Relaxed structures: YGaO3/CaTiO3 on YGaO3(001)

Each layer is strained to the substrate's lattice, and an alloy is one ordered cell. In a superlattice, the layers' middles were held while the interfaces relaxed.

Bulk CaTiO3, strained in its (001) plane, started from a⁻a⁻c⁺ tilts (CaTiO3), relaxed in r2SCAN:
{"group": "Pnma", "cell": {"a": 5.374, "b": 7.655, "c": 5.374}, "sites": [["Ca", "4c", 0.0383, 0.75, 0.4932], ["O", "4c", 0.0175, 0.25, 0.0753], ["O", "8d", 0.2086, 0.0394, 0.7086], ["Ti", "4a", 0, 0, 0]]}

Bulk CaTiO3, strained in its (001) plane, started from a⁻a⁻c⁻ tilts (CaTiO3), relaxed in r2SCAN:
{"group": "C2/c", "cell": {"a": 9.388, "b": 5.374, "c": 5.374, "beta": 124.64}, "sites": [["Ca", "4e", 0, 0.2568, 0.25], ["O", "4e", 0, 0.3013, 0.75], ["O", "8f", 0.2266, 0.0499, 0.6768], ["Ti", "4c", 0.25, 0.25, 0]]}

A superlattice of the two layers (11 Ca, 13 Ga, 72 O, 11 Ti and 13 Y atoms), relaxed in r2SCAN:
120
Lattice="5.374 0 0 0 5.374 0 0 0 45.6856" pbc="T T T"
Ga 2.703 2.707 0.021
Ti 5.325 0.006 0.055
O 3.776 1.057 0.299
O 4.336 3.758 0.303
O 0.423 0.112 1.907
Ca 5.337 2.48 1.945
O 2.268 2.795 1.924
Ca 2.72 5.149 1.933
O 3.811 1.124 3.525
O 4.255 3.819 3.532
Ti 2.672 2.676 3.798
Ti 5.371 5.364 3.848
O 1.117 1.569 4.134
O 1.562 4.261 4.132
Ca 2.648 0.21 5.744
O 3.087 2.593 5.744
Ca 0.029 2.888 5.747
O 4.967 5.284 5.743
O 1.121 1.566 7.353
O 1.566 4.253 7.353
Ti 0 0 7.655
Ti 2.687 2.687 7.655
O 3.808 1.121 7.956
O 4.253 3.808 7.956
O 0.405 0.094 9.568
Ca 5.337 2.481 9.568
O 2.282 2.781 9.568
Ca 2.724 5.168 9.568
O 3.808 1.121 11.18
O 4.253 3.808 11.18
Ti 0 0 11.482
Ti 2.687 2.687 11.482
O 1.121 1.566 11.783
O 1.566 4.253 11.783
Ca 2.65 0.206 13.395
O 3.092 2.593 13.395
Ca 0.037 2.893 13.395
O 4.969 5.28 13.395
O 1.121 1.572 15.011
O 1.565 4.259 15.01
Ti 2.685 2.683 15.311
Ti 0.003 5.366 15.312
O 3.811 1.131 15.613
O 4.25 3.817 15.608
O 0.411 0.098 17.224
Ca 5.345 2.477 17.189
O 2.274 2.793 17.229
Ca 2.715 5.177 17.202
O 3.803 1.097 18.823
O 4.289 3.784 18.795
Ti 5.337 0.031 19.149
Ti 2.715 2.743 19.153
O 1.15 1.543 19.483
O 1.626 4.292 19.499
O 3.154 2.544 21.006
O 4.86 5.252 21.011
Y 2.617 0.302 21.108
Ca 0.063 2.932 21.099
O 1.129 1.554 22.55
O 1.651 4.306 22.571
Ga 2.674 2.685 22.955
Ga 0.027 5.347 22.952
O 3.783 1.077 23.311
O 4.293 3.771 23.356
O 0.561 0.167 24.85
Y 5.303 2.374 24.83
O 2.128 2.857 24.847
Y 2.766 5.067 24.824
O 3.763 1.077 26.31
O 4.307 3.758 26.32
Ga 2.691 2.687 26.736
Ga 0.001 5.371 26.735
O 1.076 1.607 27.151
O 1.618 4.294 27.152
Y 2.612 0.307 28.628
O 3.253 2.509 28.631
Y 0.076 2.994 28.626
O 4.81 5.198 28.629
O 1.071 1.611 30.113
O 1.616 4.298 30.113
Ga 0 0 30.525
Ga 2.687 2.687 30.525
O 3.758 1.076 30.937
O 4.303 3.763 30.937
O 0.563 0.175 32.42
Y 5.301 2.378 32.42
O 2.124 2.862 32.42
Y 2.76 5.065 32.42
O 3.758 1.076 33.903
O 4.303 3.763 33.903
Ga 0 0 34.315
Ga 2.687 2.687 34.315
O 1.071 1.611 34.727
O 1.616 4.298 34.727
Y 2.614 0.309 36.21
O 3.25 2.512 36.21
Y 0.073 2.996 36.21
O 4.811 5.199 36.21
O 1.071 1.611 37.695
O 1.617 4.298 37.694
Ga 2.687 2.686 38.105
Ga 0.001 5.373 38.103
O 3.76 1.076 38.519
O 4.303 3.763 38.519
O 0.567 0.173 39.997
Y 5.301 2.376 39.998
O 2.125 2.86 40.002
Y 2.765 5.063 40
O 3.763 1.07 41.485
O 4.308 3.758 41.485
Ga 2.687 2.683 41.896
Ga 0.008 5.366 41.884
O 1.077 1.6 42.311
O 1.615 4.292 42.312
Y 2.616 0.305 43.799
O 3.241 2.521 43.783
Y 0.072 2.977 43.795
O 4.839 5.209 43.784
O 1.109 1.556 45.271
O 1.576 4.267 45.275
